Relaxed surfaces of ScPd2Al (Fm-3m)

Miller indices refer to the conventional cell with roughly a = 6.2 Å. A slab's termination, or an adsorbate's site, needn't be the most stable one. Unless it was free, the lattice is the bulk crystal's, which may come from another functional.

A (110) slab (7 Al, 14 Pd and 7 Sc atoms), relaxed in LDA:
28
Lattice="4.414 0 0 0 6.2423 0 0 0 28.1419" pbc="T T F"
Sc 0 0 7.347
Al 0 3.121 7.522
Pd 2.207 1.651 7.604
Pd 2.207 4.591 7.604
Al 2.207 0 9.593
Pd 0 1.513 9.643
Pd 0 4.729 9.643
Sc 2.207 3.121 9.711
Sc 0 0 11.864
Pd 2.207 1.544 11.867
Al 0 3.121 11.868
Pd 2.207 4.698 11.867
Al 2.207 0 14.071
Pd 0 1.562 14.071
Sc 2.207 3.121 14.071
Pd 0 4.681 14.071
Sc 0 0 16.278
Pd 2.207 1.544 16.275
Al 0 3.121 16.274
Pd 2.207 4.698 16.275
Sc 2.207 3.121 18.431
Al 2.207 0 18.549
Pd 0 1.513 18.499
Pd 0 4.729 18.499
Pd 2.207 1.651 20.537
Pd 2.207 4.591 20.537
Al 0 3.121 20.62
Sc 0 0 20.795

A (331) slab (16 Al, 32 Pd and 16 Sc atoms), relaxed in LDA with the first 22 atoms held:
64
Lattice="4.414 0 0 0 19.24 0 0 0 26.3566" pbc="T T F"
Pd 2.207 2.532 11.388
Pd 0 12.152 11.388
Sc 0 1.013 11.746
Sc 2.207 10.633 11.746
Pd 0 9.114 12.104
Pd 2.207 18.734 12.104
Al 2.207 7.595 12.462
Al 0 17.215 12.462
Pd 0 6.076 12.82
Pd 2.207 15.696 12.82
Sc 2.207 4.557 13.178
Sc 0 14.177 13.178
Pd 0 3.038 13.536
Pd 2.207 12.658 13.536
Al 2.207 1.519 13.894
Al 0 11.139 13.894
Pd 0 0 14.252
Pd 2.207 9.62 14.252
Sc 0 8.101 14.61
Sc 2.207 17.721 14.61
Pd 2.207 6.582 14.968
Pd 0 16.202 14.968
Sc 0 19.224 7.569
Pd 2.207 17.705 8.029
Pd 0 7.945 8.119
Al 0 16.205 8.248
Al 2.207 6.614 8.307
Sc 2.207 3.525 8.74
Pd 0 5.117 8.687
Pd 2.207 14.792 8.659
Sc 0 13.143 8.769
Pd 0 2.01 9.27
Pd 2.207 11.625 9.374
Al 2.207 0.539 9.575
Al 0 10.113 9.557
Pd 2.207 8.717 9.886
Pd 0 18.236 9.99
Sc 0 7.093 10.385
Sc 2.207 16.695 10.373
Pd 2.207 5.49 10.685
Pd 0 15.101 10.666
Al 0 4.034 11.009
Al 2.207 13.637 10.98
Al 2.207 14.699 15.348
Al 0 5.097 15.377
Pd 2.207 3.633 15.69
Pd 0 13.243 15.671
Sc 0 2.038 15.983
Sc 2.207 11.64 15.972
Pd 2.207 0.498 16.367
Pd 0 10.016 16.47
Al 2.207 8.621 16.8
Al 0 18.194 16.781
Pd 0 7.108 16.983
Pd 2.207 16.724 17.087
Sc 2.207 5.591 17.587
Sc 0 15.209 17.616
Pd 0 3.941 17.698
Pd 2.207 13.617 17.67
Al 0 12.12 18.049
Al 2.207 2.529 18.109
Pd 2.207 10.788 18.238
Pd 0 1.029 18.327
Sc 2.207 18.75 18.788

A (111) slab (4 Al, 8 Pd and 4 Sc atoms), relaxed in LDA with the first 6 atoms held:
16
Lattice="4.414 0 0 -2.207 3.8226 0 0 0 28.4149" pbc="T T F"
Pd 2.207 1.274 11.955
Al 0 0 12.856
Pd 0 2.548 13.757
Sc 2.207 1.274 14.658
Pd 0 0 15.559
Al 0 2.548 16.46
Sc 0 0 7.493
Pd 0 2.548 8.42
Al 2.207 1.274 9.208
Pd 0 0 10.116
Sc 0 2.548 11.055
Pd 2.207 1.274 17.355
Sc 0 0 18.237
Pd 0 2.548 19.267
Al 2.207 1.274 20.059
Pd 0 0 20.652

A (211) slab (8 Al, 16 Pd and 8 Sc atoms), relaxed in LDA:
32
Lattice="4.414 0 0 0 10.8119 0 0 0 23.8194" pbc="T T F"
Sc 2.207 3.564 7.466
Pd 2.207 0.792 7.581
Al 2.207 8.916 7.658
Pd 2.207 6.318 7.783
Sc 0 10.712 8.472
Pd 0 2.696 8.701
Al 0 5.354 8.69
Pd 0 8.028 8.737
Al 2.207 1.708 9.924
Pd 2.207 4.332 9.994
Sc 2.207 7.116 10.142
Pd 2.207 9.807 10.076
Pd 0 0.722 10.965
Pd 0 6.078 11.226
Al 0 8.957 11.2
Sc 0 3.41 11.299
Sc 2.207 0.194 12.521
Al 2.207 5.459 12.62
Pd 2.207 8.338 12.593
Pd 2.207 2.882 12.854
Pd 0 4.609 13.743
Sc 0 7.3 13.678
Pd 0 10.084 13.826
Al 0 1.896 13.895
Pd 2.207 0.908 15.118
Pd 2.207 6.388 15.083
Al 2.207 9.062 15.129
Sc 2.207 3.704 15.347
Pd 0 8.098 16.037
Pd 0 2.812 16.238
Al 0 5.5 16.161
Sc 0 0.04 16.354
